Relaxed structures from a DFT study of CH3C(C)CH2 adsorbed on Ni(111)

They can include metastable forms and reference structures, such as a clean host or a free molecule. Learned potentials proposed many of the starting structures, and made any amorphous part.

A slab (C4H5Ni64, net moment 37.9 μB), relaxed in rev-vdW-DF2 with the first 32 atoms held:
73
Lattice="9.8909 0 0 -4.9455 8.5658 0 0 0 22.5" pbc="T T F"
Ni 0 0 6
Ni 2.473 0 6
Ni 4.946 0 6
Ni 7.418 0 6
Ni -1.236 2.141 6
Ni 1.236 2.141 6
Ni 3.709 2.141 6
Ni 6.182 2.141 6
Ni -2.473 4.283 6
Ni 0 4.283 6
Ni 2.473 4.283 6
Ni 4.946 4.283 6
Ni -3.709 6.424 6
Ni -1.236 6.424 6
Ni 1.236 6.424 6
Ni 3.709 6.424 6
Ni 0 1.428 8.019
Ni 2.473 1.428 8.019
Ni 4.946 1.428 8.019
Ni 7.418 1.428 8.019
Ni -1.236 3.569 8.019
Ni 1.236 3.569 8.019
Ni 3.709 3.569 8.019
Ni 6.182 3.569 8.019
Ni -2.473 5.71 8.019
Ni 0 5.71 8.019
Ni 2.473 5.71 8.019
Ni 4.946 5.71 8.019
Ni -3.709 7.852 8.019
Ni -1.236 7.852 8.019
Ni 1.236 7.852 8.019
Ni 3.709 7.852 8.019
Ni 1.236 0.717 10.021
Ni 3.719 0.713 10.04
Ni 6.191 0.706 10.037
Ni 8.655 0.71 10.026
Ni 4.949 2.843 10.039
Ni 7.407 2.839 10.049
Ni 0.001 2.856 10.028
Ni 2.484 2.851 10.046
Ni -1.23 4.991 10.024
Ni 1.239 5.006 10.043
Ni 3.709 4.991 10.028
Ni 6.187 4.991 10.026
Ni -2.465 7.138 10.023
Ni 0.009 7.144 10.042
Ni 2.478 7.129 10.022
Ni 4.948 7.136 10.031
Ni 0.013 -0.001 12.027
Ni -1.223 2.134 12.021
Ni 1.232 2.142 12.029
Ni -2.461 4.282 12.024
Ni 0.006 4.279 12.029
Ni 2.476 4.277 12.031
Ni 4.952 4.302 12.015
Ni -3.699 6.417 12.027
Ni -1.26 6.394 12.01
Ni 3.752 6.398 12.033
Ni -2.518 8.561 12.004
Ni 4.87 0.01 12.093
Ni 3.693 2.159 12.077
Ni 6.181 2.169 12.087
Ni 1.266 6.389 12.136
Ni 2.538 8.539 12.069
C 1.31 7.848 13.244
C 5.177 1.379 13.806
H 6.141 1.96 13.925
C 0.369 8.511 14.071
H 4.366 1.885 14.352
H -0.481 6.74 14.96
C -0.46 7.826 15.12
H -1.493 8.208 15.114
H -0.032 8.027 16.117

A slab (C4H5Ni64, net moment 37.9 μB), relaxed in rev-vdW-DF2 with the first 32 atoms held:
73
Lattice="9.8909 0 0 -4.9455 8.5658 0 0 0 22.5" pbc="T T F"
Ni 0 0 6
Ni 2.473 0 6
Ni 4.946 0 6
Ni 7.418 0 6
Ni -1.236 2.141 6
Ni 1.236 2.141 6
Ni 3.709 2.141 6
Ni 6.182 2.141 6
Ni -2.473 4.283 6
Ni 0 4.283 6
Ni 2.473 4.283 6
Ni 4.946 4.283 6
Ni -3.709 6.424 6
Ni -1.236 6.424 6
Ni 1.236 6.424 6
Ni 3.709 6.424 6
Ni 0 1.428 8.019
Ni 2.473 1.428 8.019
Ni 4.946 1.428 8.019
Ni 7.418 1.428 8.019
Ni -1.236 3.569 8.019
Ni 1.236 3.569 8.019
Ni 3.709 3.569 8.019
Ni 6.182 3.569 8.019
Ni -2.473 5.71 8.019
Ni 0 5.71 8.019
Ni 2.473 5.71 8.019
Ni 4.946 5.71 8.019
Ni -3.709 7.852 8.019
Ni -1.236 7.852 8.019
Ni 1.236 7.852 8.019
Ni 3.709 7.852 8.019
Ni 1.24 0.7 10.029
Ni 3.719 0.708 10.026
Ni 6.193 0.711 10.027
Ni 8.658 0.709 10.03
Ni 0.002 2.85 10.031
Ni 2.478 2.852 10.028
Ni 4.949 2.861 10.037
Ni 7.422 2.866 10.049
Ni -1.243 4.989 10.043
Ni 1.233 4.994 10.027
Ni 3.707 5 10.038
Ni 6.185 4.996 10.012
Ni -2.46 7.134 10.014
Ni 0.011 7.131 10.028
Ni 2.494 7.124 10.054
Ni 4.942 7.12 10.053
Ni 2.488 0.004 12.025
Ni -1.231 2.134 12.034
Ni 1.233 2.125 12.032
Ni 3.7 2.113 12.017
Ni 6.191 2.104 12.02
Ni -0.004 4.268 12.032
Ni 2.432 4.258 12.012
Ni -1.194 6.436 12.023
Ni 1.241 6.417 12.029
Ni -3.653 6.46 12.047
Ni -4.941 8.563 12.018
Ni 0.012 8.562 12.027
Ni 2.485 8.553 12.03
Ni 4.89 4.256 12.062
Ni -2.456 4.272 12.161
Ni 3.691 6.392 12.214
C 6.164 5.044 13.236
C 5.061 4.854 14.099
C 4.059 5.935 14.127
H 4.454 6.927 14.396
H 3.145 5.687 14.684
H 5.69 2.924 14.857
H 3.957 3.297 15.104
C 4.973 3.723 15.092
H 5.187 4.109 16.104

A slab (C4H5Ni64, net moment 38.1 μB), relaxed in rev-vdW-DF2 with the first 32 atoms held:
73
Lattice="9.8909 0 0 -4.9455 8.5658 0 0 0 22.5" pbc="T T F"
Ni 0 0 6
Ni 2.473 0 6
Ni 4.946 0 6
Ni 7.418 0 6
Ni -1.236 2.141 6
Ni 1.236 2.141 6
Ni 3.709 2.141 6
Ni 6.182 2.141 6
Ni -2.473 4.283 6
Ni 0 4.283 6
Ni 2.473 4.283 6
Ni 4.946 4.283 6
Ni -3.709 6.424 6
Ni -1.236 6.424 6
Ni 1.236 6.424 6
Ni 3.709 6.424 6
Ni 0 1.428 8.019
Ni 2.473 1.428 8.019
Ni 4.946 1.428 8.019
Ni 7.418 1.428 8.019
Ni -1.236 3.569 8.019
Ni 1.236 3.569 8.019
Ni 3.709 3.569 8.019
Ni 6.182 3.569 8.019
Ni -2.473 5.71 8.019
Ni 0 5.71 8.019
Ni 2.473 5.71 8.019
Ni 4.946 5.71 8.019
Ni -3.709 7.852 8.019
Ni -1.236 7.852 8.019
Ni 1.236 7.852 8.019
Ni 3.709 7.852 8.019
Ni 1.246 0.715 10.037
Ni 3.72 0.712 10.03
Ni 6.19 0.725 10.043
Ni 8.664 0.719 10.036
Ni 0.008 2.846 10.038
Ni 2.478 2.847 10.038
Ni 4.958 2.852 10.036
Ni 7.427 2.851 10.02
Ni 1.229 4.986 10.04
Ni 3.713 4.989 10.023
Ni 6.184 4.991 10.019
Ni -2.466 7.129 10.03
Ni 0.006 7.136 10.031
Ni 2.477 7.135 10.022
Ni 4.951 7.133 10.022
Ni -1.23 4.983 10.05
Ni 3.718 2.13 12.03
Ni 2.505 4.287 12.015
Ni 4.925 4.297 12.026
Ni -3.703 6.426 12.027
Ni -1.225 6.428 12.027
Ni 1.246 6.425 12.022
Ni 3.716 6.421 12.023
Ni -4.91 8.517 12.012
Ni 2.478 8.525 12.008
Ni -2.452 8.556 12.03
Ni 0.009 8.557 12.035
Ni -1.167 2.085 12.097
Ni 1.276 2.128 12.076
Ni 6.158 2.129 12.13
Ni 0.047 4.281 12.091
Ni 7.39 4.324 12.07
C 7.389 2.907 13.237
C -0.157 3.023 13.825
H -0.134 4.148 13.937
C 8.427 2.423 14.078
H 0.687 2.571 14.368
H 7.316 0.788 14.941
H 9.092 0.663 15.128
C 8.238 1.357 15.12
H 8.174 1.825 16.117

A slab (C4H5Ni64, net moment 37.7 μB), relaxed in rev-vdW-DF2 with the first 32 atoms held:
73
Lattice="9.8909 0 0 -4.9455 8.5658 0 0 0 22.5" pbc="T T F"
Ni 0 0 6
Ni 2.473 0 6
Ni 4.946 0 6
Ni 7.418 0 6
Ni -1.236 2.141 6
Ni 1.236 2.141 6
Ni 3.709 2.141 6
Ni 6.182 2.141 6
Ni -2.473 4.283 6
Ni 0 4.283 6
Ni 2.473 4.283 6
Ni 4.946 4.283 6
Ni -3.709 6.424 6
Ni -1.236 6.424 6
Ni 1.236 6.424 6
Ni 3.709 6.424 6
Ni 0 1.428 8.019
Ni 2.473 1.428 8.019
Ni 4.946 1.428 8.019
Ni 7.418 1.428 8.019
Ni -1.236 3.569 8.019
Ni 1.236 3.569 8.019
Ni 3.709 3.569 8.019
Ni 6.182 3.569 8.019
Ni -2.473 5.71 8.019
Ni 0 5.71 8.019
Ni 2.473 5.71 8.019
Ni 4.946 5.71 8.019
Ni -3.709 7.852 8.019
Ni -1.236 7.852 8.019
Ni 1.236 7.852 8.019
Ni 3.709 7.852 8.019
Ni 3.707 0.697 10.048
Ni 6.19 0.717 10.029
Ni 8.668 0.718 10.027
Ni 0.01 2.848 10.029
Ni 2.481 2.847 10.03
Ni 4.954 2.845 10.033
Ni -1.234 4.996 10.043
Ni 1.241 4.995 10.027
Ni 3.718 4.995 10.031
Ni 6.19 4.986 10.022
Ni -2.474 7.138 10.033
Ni -0.001 7.134 10.034
Ni 2.48 7.141 10.023
Ni 4.952 7.139 10.017
Ni 1.261 0.697 10.053
Ni 7.43 2.87 10.051
Ni 4.996 0.023 12.017
Ni 7.441 0.002 12.029
Ni -1.221 2.142 12.033
Ni 1.25 2.131 12.029
Ni 3.718 2.136 12.03
Ni 6.204 2.142 12.034
Ni 0.038 4.261 12.021
Ni 2.48 4.275 12.028
Ni 4.918 4.252 12.029
Ni 1.275 6.422 12.014
Ni 3.706 6.424 12.022
Ni 6.133 6.389 12.038
Ni -4.939 8.557 12.012
Ni -1.169 6.465 12.075
Ni 2.514 0 12.208
Ni 7.421 4.269 12.164
C -2.504 5.753 13.239
C -1.779 6.604 14.103
C -2.189 8.02 14.116
H -3.247 8.193 14.374
H 3.433 0.116 14.672
H -0.456 5.078 14.886
C -0.775 6.105 15.109
H 0.113 6.757 15.126
H -1.225 6.129 16.117

A slab (C4H5Ni64, net moment 38.1 μB), relaxed in rev-vdW-DF2 with the first 32 atoms held:
73
Lattice="9.8909 0 0 -4.9455 8.5658 0 0 0 22.5" pbc="T T F"
Ni 0 0 6
Ni 2.473 0 6
Ni 4.946 0 6
Ni 7.418 0 6
Ni -1.236 2.141 6
Ni 1.236 2.141 6
Ni 3.709 2.141 6
Ni 6.182 2.141 6
Ni -2.473 4.283 6
Ni 0 4.283 6
Ni 2.473 4.283 6
Ni 4.946 4.283 6
Ni -3.709 6.424 6
Ni -1.236 6.424 6
Ni 1.236 6.424 6
Ni 3.709 6.424 6
Ni 0 1.428 8.019
Ni 2.473 1.428 8.019
Ni 4.946 1.428 8.019
Ni 7.418 1.428 8.019
Ni -1.236 3.569 8.019
Ni 1.236 3.569 8.019
Ni 3.709 3.569 8.019
Ni 6.182 3.569 8.019
Ni -2.473 5.71 8.019
Ni 0 5.71 8.019
Ni 2.473 5.71 8.019
Ni 4.946 5.71 8.019
Ni -3.709 7.852 8.019
Ni -1.236 7.852 8.019
Ni 1.236 7.852 8.019
Ni 3.709 7.852 8.019
Ni 1.242 0.706 10.039
Ni 3.711 0.707 10.037
Ni 6.183 0.709 10.021
Ni 8.652 0.709 10.037
Ni 0.005 2.848 10.022
Ni 2.49 2.846 10.039
Ni 7.424 2.849 10.02
Ni -1.23 4.991 10.022
Ni 1.244 4.995 10.022
Ni 3.715 4.994 10.031
Ni 6.187 4.988 10.029
Ni -2.47 7.141 10.039
Ni 0.004 7.143 10.035
Ni 2.478 7.149 10.043
Ni 4.948 7.135 10.029
Ni 4.949 2.841 10.052
Ni 1.218 2.15 12.014
Ni -1.201 2.154 12.025
Ni -2.463 4.285 12.026
Ni 0.007 4.28 12.023
Ni 2.478 4.284 12.022
Ni 4.952 4.287 12.027
Ni -1.252 6.376 12.012
Ni 1.251 6.385 12.008
Ni 3.721 6.417 12.034
Ni 6.18 6.416 12.031
Ni -4.938 8.554 12.03
Ni 3.678 2.141 12.089
Ni 6.23 2.179 12.077
Ni -0.054 8.508 12.094
Ni -2.496 8.559 12.077
Ni 2.513 8.554 12.136
C 6.218 0.759 13.242
C 3.87 0.891 13.822
H 3.854 2.016 13.938
C 5.174 0.283 14.078
H 3.023 0.442 14.362
H 1.327 7.211 14.951
H -0.45 7.096 15.132
C 0.408 7.786 15.125
H 0.471 8.257 16.12
